Relaxed structures: Li(110) on ZrC(001) (rock salt structure)

The metal film is strained to fit the substrate, and the learned potential PET-MAD placed it. DFT then relaxed the substrate's upper half and the film's two nearest planes, with the rest of the film rigid.

The strained film alone (48 Li atoms), relaxed in r2SCAN+rVV10:
48
Lattice="3.3255 6.651 0 -13.3021 3.3255 0 0 0 27.6898" pbc="T T F"
Li -3.36 4.271 14.824
Li -10.028 6.011 14.849
Li -2.208 1.549 14.898
Li -5.58 2.403 14.902
Li -8.916 3.205 14.885
Li -0.02 3.531 14.874
Li -12.212 4.07 14.896
Li -6.726 5.173 14.879
Li 2.177 5.476 14.914
Li -1.193 6.268 14.89
Li -4.464 7.056 14.875
Li -7.818 7.94 14.897
Li -1.671 4 17.236
Li -4.995 4.823 17.223
Li -8.321 5.656 17.242
Li -0.562 1.243 17.263
Li -3.915 2.063 17.275
Li -7.235 2.899 17.289
Li -10.548 3.732 17.255
Li 0.539 5.962 17.252
Li -11.639 6.508 17.259
Li -2.8 6.778 17.265
Li -6.104 7.603 17.256
Li -9.43 8.429 17.282
Li -2.214 1.74 19.706
Li -5.54 2.572 19.706
Li -8.865 3.403 19.706
Li 0.003 3.68 19.706
Li -12.191 4.234 19.706
Li -3.323 4.512 19.706
Li -6.648 5.343 19.706
Li 2.22 5.62 19.706
Li -9.974 6.174 19.706
Li -1.106 6.451 19.706
Li -4.431 7.283 19.706
Li -7.757 8.114 19.706
Li -0.551 1.325 22.162
Li -3.877 2.156 22.162
Li -7.202 2.987 22.162
Li -10.528 3.819 22.162
Li -1.66 4.096 22.162
Li -4.985 4.927 22.162
Li -8.311 5.759 22.162
Li 0.557 6.036 22.162
Li -11.637 6.59 22.162
Li -2.768 6.867 22.162
Li -6.094 7.699 22.162
Li -9.419 8.53 22.162

The substrate's slab alone (36 C and 36 Zr atoms), relaxed in r2SCAN+rVV10:
72
Lattice="3.3255 6.651 0 -13.3021 3.3255 0 0 0 27.6898" pbc="T T F"
C -9.976 3.325 5.5
C -6.651 3.324 5.5
C -3.325 3.325 5.5
C 0 3.325 5.5
C -9.976 6.65 5.5
C -6.651 6.65 5.5
C -3.325 6.65 5.5
C 0 6.65 5.5
C 3.326 6.65 5.5
Zr -4.988 1.663 5.564
Zr -1.663 1.663 5.564
Zr -11.639 4.988 5.564
Zr -8.314 4.988 5.564
Zr -4.988 4.988 5.564
Zr -1.663 4.988 5.564
Zr 1.663 4.988 5.564
Zr -8.314 8.314 5.564
Zr -4.988 8.314 5.564
Zr 0 0 7.834
C -4.988 1.663 7.834
C -1.663 1.663 7.834
Zr -9.977 3.325 7.834
Zr -6.651 3.325 7.834
Zr -3.326 3.325 7.834
Zr 0 3.325 7.834
C -11.639 4.988 7.834
C -8.314 4.988 7.834
C -4.988 4.988 7.834
C -1.663 4.988 7.834
C 1.663 4.988 7.834
Zr -9.977 6.651 7.834
Zr -6.651 6.651 7.834
Zr -3.325 6.651 7.834
Zr 0 6.651 7.834
C -8.314 8.314 7.834
C -4.988 8.314 7.834
C 0 0 10.193
Zr -4.988 1.663 10.164
Zr -1.663 1.663 10.164
C -9.977 3.325 10.193
C -6.651 3.325 10.193
C -3.326 3.325 10.193
C 0 3.325 10.193
Zr -11.639 4.988 10.164
Zr -8.314 4.988 10.164
Zr -4.988 4.988 10.164
Zr -1.663 4.988 10.164
Zr 1.663 4.988 10.164
C -9.977 6.651 10.193
C -6.651 6.651 10.193
C -3.325 6.651 10.193
C 0 6.651 10.193
Zr -8.314 8.314 10.164
Zr -4.988 8.314 10.164
Zr 0 0 12.447
Zr -9.977 3.325 12.447
Zr -6.651 3.325 12.447
Zr -3.326 3.325 12.447
Zr 0 3.325 12.447
Zr -9.977 6.651 12.447
Zr -6.651 6.651 12.447
Zr -3.326 6.651 12.447
Zr 0 6.651 12.447
C -4.988 1.663 12.507
C -1.663 1.663 12.507
C -11.639 4.989 12.507
C -8.314 4.989 12.507
C -4.988 4.989 12.507
C -1.663 4.989 12.507
C 1.663 4.989 12.507
C -8.314 8.314 12.507
C -4.988 8.314 12.507

The strained film alone (48 Li atoms), relaxed in r2SCAN+rVV10:
48
Lattice="3.3255 6.651 0 -13.3021 3.3255 0 0 0 27.6898" pbc="T T F"
Li -2.239 1.658 14.805
Li -5.565 2.489 14.805
Li -8.89 3.321 14.805
Li -0.022 3.598 14.805
Li -12.216 4.152 14.805
Li -3.348 4.429 14.805
Li -6.673 5.261 14.805
Li 2.195 5.538 14.805
Li -9.999 6.092 14.805
Li -1.131 6.369 14.805
Li -4.456 7.2 14.805
Li -7.782 8.032 14.805
Li -0.572 1.236 17.205
Li -3.898 2.067 17.205
Li -7.223 2.899 17.205
Li -10.549 3.73 17.205
Li -1.681 4.007 17.205
Li -5.006 4.839 17.205
Li -8.332 5.67 17.205
Li 0.536 5.947 17.205
Li -11.657 6.501 17.205
Li -2.789 6.778 17.205
Li -6.115 7.61 17.205
Li -9.44 8.441 17.205
Li -2.232 1.655 19.661
Li -5.557 2.486 19.661
Li -8.883 3.318 19.661
Li -0.015 3.595 19.661
Li -12.208 4.149 19.661
Li -3.34 4.426 19.661
Li -6.666 5.258 19.661
Li 2.202 5.535 19.661
Li -9.991 6.089 19.661
Li -1.123 6.366 19.661
Li -4.449 7.197 19.661
Li -7.774 8.029 19.661
Li -0.569 1.239 22.117
Li -3.894 2.071 22.117
Li -7.22 2.902 22.117
Li -10.546 3.733 22.117
Li -1.677 4.01 22.117
Li -5.003 4.842 22.117
Li -8.329 5.673 22.117
Li 0.54 5.95 22.117
Li -11.654 6.505 22.117
Li -2.786 6.782 22.117
Li -6.112 7.613 22.117
Li -9.437 8.444 22.117
